Relaxed surfaces of Pd2TiIn (Fm-3m)

Miller indices refer to the conventional cell with roughly a = 6.4 Å. A slab's termination, or an adsorbate's site, needn't be the most stable one. Unless it was free, the lattice is the bulk crystal's, which may come from another functional.

A (110) slab (7 In, 14 Pd and 7 Ti atoms), relaxed in r2SCAN:
28
Lattice="4.5264 0 0 0 6.4013 0 0 0 28.2793" pbc="T T F"
In 0 3.201 7.169
Ti 0 0 7.469
Pd 2.263 1.556 7.484
Pd 2.263 4.845 7.484
Ti 2.263 3.201 9.542
Pd 0 1.623 9.559
Pd 0 4.779 9.559
In 2.263 0 9.694
Ti 0 0 11.865
Pd 2.263 1.632 11.893
In 0 3.201 11.871
Pd 2.263 4.769 11.893
In 2.263 0 14.14
Pd 0 1.571 14.14
Ti 2.263 3.201 14.14
Pd 0 4.831 14.14
Ti 0 0 16.414
Pd 2.263 1.632 16.386
In 0 3.201 16.408
Pd 2.263 4.769 16.386
In 2.263 0 18.585
Pd 0 1.623 18.72
Ti 2.263 3.201 18.737
Pd 0 4.779 18.72
Ti 0 0 20.81
Pd 2.263 1.556 20.795
Pd 2.263 4.845 20.795
In 0 3.201 21.11

A (331) slab (14 In, 28 Pd and 14 Ti atoms), relaxed in r2SCAN:
56
Lattice="4.5264 0 0 0 19.7303 0 0 0 24.98" pbc="T T F"
Ti 0 19.721 7.737
In 0 16.54 7.883
In 2.263 6.598 8.021
Pd 2.263 18.185 7.955
Pd 0 8.049 8.122
Pd 0 5.12 8.646
Pd 2.263 15.107 8.574
Ti 2.263 3.685 8.919
Ti 0 13.616 8.88
Pd 0 2.253 8.985
In 0 10.514 9.226
Pd 2.263 12.173 9.276
In 2.263 0.723 9.41
Pd 2.263 8.845 9.911
Pd 0 18.571 9.939
Ti 2.263 17.105 10.303
Ti 0 7.198 10.35
Pd 0 15.596 10.623
Pd 2.263 5.675 10.724
In 2.263 14.122 11.127
In 0 4.151 11.171
Pd 0 12.504 11.268
Pd 2.263 2.649 11.42
Ti 2.263 10.908 11.591
Ti 0 1.045 11.675
Pd 0 9.413 11.867
Pd 2.263 19.256 11.895
In 2.263 7.788 12.49
In 0 17.653 12.49
Pd 0 6.164 13.113
Pd 2.263 16.051 13.085
Ti 0 14.531 13.305
Ti 2.263 4.668 13.389
Pd 2.263 12.928 13.56
Pd 0 3.072 13.712
In 0 11.426 13.809
In 2.263 1.455 13.853
Pd 2.263 9.902 14.256
Pd 0 19.711 14.357
Ti 0 8.379 14.63
Ti 2.263 18.202 14.677
Pd 0 16.735 15.041
Pd 2.263 6.731 15.069
In 2.263 14.854 15.57
Pd 2.263 3.404 15.704
In 0 5.062 15.754
Pd 0 13.324 15.995
Ti 0 1.96 16.1
Ti 2.263 11.891 16.061
Pd 0 10.456 16.334
Pd 2.263 0.47 16.406
Pd 0 7.527 16.858
In 2.263 8.979 16.959
Pd 2.263 17.122 17.025
In 0 18.766 17.097
Ti 0 15.586 17.243

A (111) slab (8 In, 16 Pd and 8 Ti atoms), relaxed in r2SCAN with the first 14 atoms held:
32
Lattice="4.5264 0 0 0 7.84 0 0 0 29.4833" pbc="T T F"
Ti 0 2.613 11.97
Ti 2.263 6.533 11.97
Pd 2.263 1.307 12.894
Pd 0 5.227 12.894
In 0 0 13.818
In 2.263 3.92 13.818
Pd 0 2.613 14.742
Pd 2.263 6.533 14.742
Ti 2.263 1.307 15.666
Ti 0 5.227 15.666
Pd 0 0 16.59
Pd 2.263 3.92 16.59
In 0 2.613 17.513
In 2.263 6.533 17.513
Pd 0 5.154 7.627
Ti 2.263 3.924 8.475
Ti 0 7.81 8.517
Pd 2.263 6.53 8.839
Pd 0 2.58 9.003
In 2.263 1.28 9.993
In 0 5.243 10.211
Pd 0 0.025 11.117
Pd 2.263 3.899 11.088
Pd 2.263 1.306 18.443
Pd 0 5.232 18.501
Ti 2.263 3.928 19.344
Ti 0 7.836 19.43
Pd 0 2.602 20.223
Pd 2.263 6.558 20.233
In 2.263 1.263 21.219
In 0 5.311 21.295
Pd 2.263 3.904 21.746

A (211) slab (8 In, 16 Pd and 8 Ti atoms), relaxed in r2SCAN with the first 16 atoms held:
32
Lattice="4.5264 0 0 0 11.0875 0 0 0 23.8467" pbc="T T F"
In 2.263 1.848 9.963
Pd 2.263 4.62 9.963
Ti 2.263 7.392 9.963
Pd 2.263 10.163 9.963
Pd 0 0.924 11.27
Ti 0 3.696 11.27
Pd 0 6.468 11.27
In 0 9.24 11.27
Ti 2.263 0 12.577
Pd 2.263 2.772 12.577
In 2.263 5.544 12.577
Pd 2.263 8.316 12.577
In 0 1.848 13.883
Pd 0 4.62 13.883
Ti 0 7.392 13.883
Pd 0 10.163 13.883
In 2.263 9.356 7.281
Pd 2.263 0.973 7.485
Ti 2.263 3.68 7.602
Pd 2.263 6.642 7.617
Pd 0 2.666 8.37
Ti 0 0.008 8.54
In 0 5.501 8.5
Pd 0 8.375 8.688
Pd 2.263 6.409 15.159
Ti 2.263 3.687 15.307
In 2.263 9.282 15.347
Pd 2.263 1.03 15.477
Ti 0 0.016 16.245
Pd 0 8.142 16.23
Pd 0 2.722 16.361
In 0 5.427 16.565
